Relaxed crystal structures

TaAlB4 (P6/mmm), relaxed in r2SCAN:
{"group": "P6/mmm", "cell": {"a": 2.991, "c": 6.818}, "sites": [["Ta", "1a", 0, 0, 0], ["Al", "1b", 0, 0, 0.5], ["B", "4h", "1/3", "2/3", 0.2606]]}

MgTa2B6 (P6/mmm), relaxed in r2SCAN:
{"group": "P6/mmm", "cell": {"a": 3.056, "c": 10.326}, "sites": [["Mg", "1a", 0, 0, 0], ["Ta", "2e", 0, 0, 0.34], ["B", "4h", "1/3", "2/3", 0.1732], ["B", "2d", "1/3", "2/3", 0.5]]}

MgTa2B6 (R-3m), relaxed in r2SCAN:
{"group": "R-3m", "cell": {"a": 5.305, "c": 10.045}, "sites": [["Mg", "3a", 0, 0, 0], ["Ta", "6c", 0, 0, 0.3348], ["B", "18g", 0.3342, 0, 0.5]]}

CaMoB4 (Pbam), relaxed in r2SCAN:
{"group": "Pbam", "cell": {"a": 6.101, "b": 11.801, "c": 3.531}, "sites": [["Ca", "4g", 0.1243, 0.1515, 0], ["Mo", "4g", 0.1269, 0.417, 0], ["B", "4h", 0.2901, 0.3144, 0.5], ["B", "4h", 0.3663, 0.4674, 0.5], ["B", "4h", 0.3847, 0.0477, 0.5], ["B", "4h", 0.4789, 0.1935, 0.5]]}

MgMoB4 (Immm), relaxed in r2SCAN:
{"group": "Immm", "cell": {"a": 3.025, "b": 5.269, "c": 6.644}, "sites": [["Mo", "2a", 0, 0, 0], ["Mg", "2c", 0.5, 0.5, 0], ["B", "8l", 0, 0.3381, 0.2481]]}

MgCrB4 (Immm), relaxed in r2SCAN:
{"group": "Immm", "cell": {"a": 3, "b": 5.21, "c": 6.526}, "sites": [["Cr", "2a", 0, 0, 0], ["Mg", "2c", 0.5, 0.5, 0], ["B", "8l", 0, 0.337, 0.2506]]}

MgMoB4 (Pbam), relaxed in r2SCAN:
{"group": "Pbam", "cell": {"a": 6.056, "b": 11.499, "c": 3.349}, "sites": [["Mg", "4g", 0.1203, 0.1501, 0], ["Mo", "4g", 0.134, 0.4145, 0], ["B", "4h", 0.3042, 0.3139, 0.5], ["B", "4h", 0.3716, 0.4711, 0.5], ["B", "4h", 0.3795, 0.0535, 0.5], ["B", "4h", 0.4883, 0.1997, 0.5]]}

MgMoB4 (Cmcm), relaxed in r2SCAN:
{"group": "Cmcm", "cell": {"a": 6.704, "b": 6.063, "c": 5.21}, "sites": [["Mo", "4c", 0, 0.1214, 0.25], ["Mg", "4c", 0, 0.6239, 0.25], ["B", "16h", 0.2518, 0.1223, 0.5805]]}

MgV2B6 (R-3m), relaxed in r2SCAN:
{"group": "R-3m", "cell": {"a": 5.181, "c": 9.441}, "sites": [["Mg", "3a", 0, 0, 0], ["V", "6c", 0, 0, 0.3344], ["B", "18g", 0.3312, 0, 0.5]]}
